Relaxed structures: amorphous As5Se45S40Te10

A learned potential made each cell by melting and quenching, and DFT then relaxed it at 0 K.

A cell of the glass, with its volume free (As6S40Se45Te10), relaxed in r2SCAN+rVV10:
101
Lattice="14.4339 0 0 0 14.4339 0 0 0 14.4339" pbc="T T T"
Se 3.222 12.255 0.006
S 8.064 7.094 0.115
S 13.183 8.581 0.128
S 0.885 0.456 0.171
Te 12.347 2.535 0.395
S 8.063 9.11 0.38
S 0.328 2.416 0.524
Te 6.9 2.387 0.862
S 2.705 8.315 1.104
Se 11.27 8.38 1.183
Se 0.077 10.034 1.174
Se 3.676 2.155 1.393
Se 13.007 11.87 1.471
Se 8.979 11.777 1.86
Te 7.577 14.112 2.11
Te 11.122 6.085 2.347
Se 3.668 0.028 2.519
Te 6.887 4.56 2.639
Se 0.398 5.878 2.602
S 11.737 2.644 2.707
Se 2.462 7.232 2.847
S 5.634 10.207 2.783
S 3.481 3.687 2.922
Se 11.286 0.51 3.239
S 2.188 10.8 3.384
Se 1.54 0.008 3.479
Se 5.613 8.161 3.67
S 12.872 11.961 3.668
S 9.243 0.49 3.88
Se 9.023 10.664 3.896
Se 4.262 11.419 3.979
Te 1.225 4.015 4.073
Se 8.615 4.053 4.33
Te 11.539 10.063 4.363
Se 1.661 9.064 4.544
S 10.856 6.712 4.679
Se 5.955 1.509 5.071
Se 12.796 7.122 5.632
Se 3.994 2.654 5.708
S 11.701 3.432 5.819
Se 2.286 14.373 5.759
As 6.125 8.86 5.967
Se 7.619 2.706 6.126
Se 7.303 12.33 6.157
Te 13.751 4.861 6.489
S 7.579 7.214 6.534
S 0.973 12.707 6.464
S 11.074 13.027 6.656
Se 9.275 8.57 6.825
S 1.155 6.749 6.878
Se 11.608 10.919 6.869
Se 3.23 9.966 7.134
S 4.397 8.082 7.199
As 9.003 13.686 7.256
S 10.521 3.792 7.414
S 5.767 13.227 7.503
S 4.035 1.869 7.843
S 14.223 13.685 7.809
Se 2.188 2.808 8.513
S 10.911 2.256 8.824
S 12.927 2.098 8.905
Se 8.398 9.372 8.97
Se 6.366 4.912 9.052
Se 3.575 11.148 9.122
S 5.632 11.999 9.142
Se 2.997 4.966 9.206
Te 1.049 7.243 9.197
S 14.155 9.391 9.243
S 8.811 12.864 9.383
Se 7.313 1.655 9.454
S 8.118 3.728 9.617
S 9.679 11.019 9.588
Se 13.842 3.951 9.721
As 0.657 12.879 9.764
Se 12.871 12.533 10.645
Se 11.111 6.479 10.668
Se 5.482 1.858 10.949
S 1.289 0.276 11.018
S 11.437 8.634 11.034
S 13.438 9.046 11.125
As 5.734 4.321 11.328
S 4.514 8.346 11.327
S 3.496 4.804 11.351
S 14.312 3.459 11.882
S 6.218 7.403 11.878
Se 10.637 0.55 12.163
S 8.967 1.923 12.311
Se 4.994 10.323 12.296
S 2.942 11.158 12.575
As 14.149 0.154 12.669
Se 13.898 12.175 12.742
Se 13.871 5.401 12.802
Se 11.522 5.512 12.77
Se 8.528 10.09 12.832
Se 10.612 11.126 13.106
Se 4.542 14.083 13.558
Te 6.929 13.338 13.726
Se 10.337 13.344 13.927
Se 9.122 3.198 14.142
As 5.769 7.024 14.151
S 5.206 4.941 14.342

A cell of the glass, with its volume free (As6S40Se45Te10), relaxed in r2SCAN+rVV10:
101
Lattice="14.3323 0 0 0 14.3323 0 0 0 14.3323" pbc="T T T"
Te 3.214 7.063 0.012
Se 3.712 13.936 0.138
Se 12.785 13.093 0.315
S 0.783 1.301 0.512
S 5.3 12.378 0.515
Se 10.594 1.453 0.646
S 1.907 5.277 1.033
S 4.585 1.361 1.089
Se 10.044 6.189 1.145
S 1.368 11.389 1.156
Te 9.037 12.445 1.159
Se 14.304 6.277 1.483
Se 6.492 6.349 1.624
S 13.867 0.304 1.654
Se 11.162 8.133 1.685
Se 7.814 10.198 1.726
S 9.547 3.06 1.791
S 4.681 7.602 1.841
Te 11.814 11.571 2.124
S 10.932 4.429 2.333
Se 5.877 4.256 2.496
Se 2.636 10.231 2.612
Se 3.915 1.49 3.202
S 7.309 0.794 3.289
Se 6.216 10.867 3.316
Se 8.862 13.62 3.703
Se 10.344 9.02 3.768
S 1.133 4.15 4.106
As 5.457 14.184 4.199
Se 1.076 9.835 4.3
Se 1.157 13.321 4.498
S 12.586 6.531 4.6
S 6.216 4.481 4.677
Se 1.428 6.269 4.702
S 3.615 6.391 4.745
S 8.823 6.388 4.778
S 8.25 4.423 4.917
S 12.157 8.495 5.004
Se 6.548 9.575 5.226
Te 13.159 14.208 5.376
S 1.565 11.542 5.668
S 0.828 3.01 5.819
Se 12.041 12.034 5.837
S 2.504 1.966 6.161
S 12.735 5.312 6.25
S 11.215 3.928 6.349
Se 9.202 0.036 6.352
S 5.505 0.634 6.371
As 7.499 1.73 6.434
Se 8.3 10.512 6.488
Se 9.334 7.046 6.832
As 4.275 6.354 6.916
Se 3.666 8.645 7.508
Se 3.78 3.155 7.719
S 0.165 8.265 7.679
As 7.171 12.302 7.656
S 7.418 7.433 7.853
Se 2.542 5.086 8.031
As 13.102 11.412 7.973
Te 0.482 0.052 8.221
Se 10.434 4.203 8.424
Se 11.115 10.084 8.417
Se 6.89 5.444 8.731
Se 7.459 2.284 8.831
Se 9.168 13.031 8.799
Te 12.615 8.025 8.947
S 3.205 12.431 8.917
S 6.232 10.811 9.166
Se 12.744 13.356 9.322
Se 13.794 3.856 9.388
Se 11.72 2.615 9.539
S 6.219 0.66 9.74
Te 2.618 8.345 9.768
Se 2.312 14.118 10.072
Se 4.872 12.021 10.373
S 0.81 2.749 10.687
Se 4.335 3.645 10.82
S 8.457 12.323 10.944
Te 7.628 6.557 11.102
S 4.53 7.854 11.204
Se 13.571 9.241 11.153
As 5.339 1.527 11.589
S 10.911 6.555 11.621
S 12.126 10.788 11.621
S 9.325 1.113 11.774
Se 9.38 4.835 11.835
Se 12.859 5.698 12.132
Se 9.961 13.255 12.146
Se 8.485 9.702 12.26
S 1.054 3.722 12.518
S 2.729 10.85 12.511
Te 5.569 4.868 12.695
S 10.831 1.984 12.814
Se 7.167 2.793 12.768
Te 4.799 9.645 12.963
Se 10.675 10.194 13.179
S 7.793 7.917 13.359
Se 13.754 7.234 13.765
S 1.241 10.26 13.813
Se 13.867 3.034 13.921
S 6.965 13.058 13.913

A cell of the glass, with its volume free (As6S40Se45Te10), relaxed in r2SCAN+rVV10:
101
Lattice="14.3735 0 0 0 14.3735 0 0 0 14.3735" pbc="T T T"
Te 13.433 8.809 0.055
S 9.895 5.332 0.152
As 8.684 11.998 0.417
S 0.443 0.232 0.498
S 0.643 5.41 0.51
Se 5.142 5.035 0.567
S 6.697 10.93 0.705
S 9.418 3.548 1.018
S 13.146 5.997 1.019
S 11.329 9.149 1.23
S 2.95 11.304 1.246
S 6.57 6.442 1.407
S 2.401 2.732 1.525
Te 14.136 2.175 1.767
Se 11.586 1.016 1.927
Se 3.764 13.12 2.226
S 13.199 12.296 2.438
Se 7.204 9.855 2.559
As 2.986 4.215 2.992
Se 8.031 14.239 3.125
Te 10.458 3.63 3.234
S 1.694 8.415 3.248
Se 3.862 8.784 3.211
S 5.105 1.521 3.25
As 7.079 5.313 3.34
S 7.172 1.784 3.606
Se 9.342 5.955 3.723
Se 12.873 10.602 3.731
Se 12.176 13.933 3.653
Se 2.156 13.979 3.653
Se 0.957 4.872 4.277
Se 6.162 10.976 4.324
Se 10.181 11.471 4.613
Se 4.074 2.743 4.763
Se 4.202 7.018 4.836
Se 9.552 9.189 4.853
Se 6.497 6.978 5.028
S 1.029 8.728 5.147
Se 12.997 2.316 5.344
Se 0.292 10.809 5.347
Te 7.87 12.688 5.27
S 3.256 13.331 5.525
S 0.412 3.359 5.837
Te 12.449 7.293 6.055
S 11.283 3.73 6.214
Se 6.677 4.003 6.46
S 10.388 8.416 6.747
Se 10.554 0.006 6.95
Se 2.247 0.191 7.022
Se 7.262 1.789 7.087
S 12.152 5.203 7.26
S 5.581 9.529 7.408
Se 2.75 5.037 7.504
Se 13.289 13.332 7.583
S 8.238 4.872 7.756
Se 12.381 11.163 7.856
S 7.12 8.539 8.335
As 9.065 11.209 8.316
Se 1.202 12.993 8.426
Se 3.985 3.375 8.619
Te 10.703 1.731 8.729
S 8.009 13.201 8.842
S 2.849 6.763 8.886
Te 14.222 8.735 8.997
Se 4.119 10.135 8.961
Se 4.492 12.46 8.987
Se 13.274 1.638 9.221
S 6.858 2.007 9.256
S 10.967 11.322 9.545
As 7.3 4.238 9.713
S 7.934 9.811 9.708
Se 13.745 3.928 9.77
S 1.053 6.813 9.869
Te 2.507 1.826 10.069
Se 6.401 12.865 10.304
Se 0.924 10.447 10.575
S 9.836 0.699 10.898
Se 9.341 4.394 11.013
Se 9.001 6.751 10.988
Te 5.319 6.717 11.358
S 13.574 11.284 11.699
S 14.254 3.817 11.858
Se 2.126 3.359 12.033
Se 4.052 8.737 12.178
Se 5.285 2.632 12.333
Se 11.052 1.552 12.454
S 7.477 7.136 12.488
S 12.399 14.115 12.699
S 14.278 0.435 12.895
Se 4.858 13.082 12.941
Se 9.685 10.653 13.036
Se 1.372 6.674 13.191
S 8.126 13.515 13.213
Te 2.521 12.195 13.403
S 6.571 3.759 13.672
Se 11.875 5.147 13.662
S 13.958 11.106 13.691
As 5.092 0.826 14.068
Se 2.973 8.16 14.202
S 7.415 0.717 14.293
S 9.807 8.835 14.278
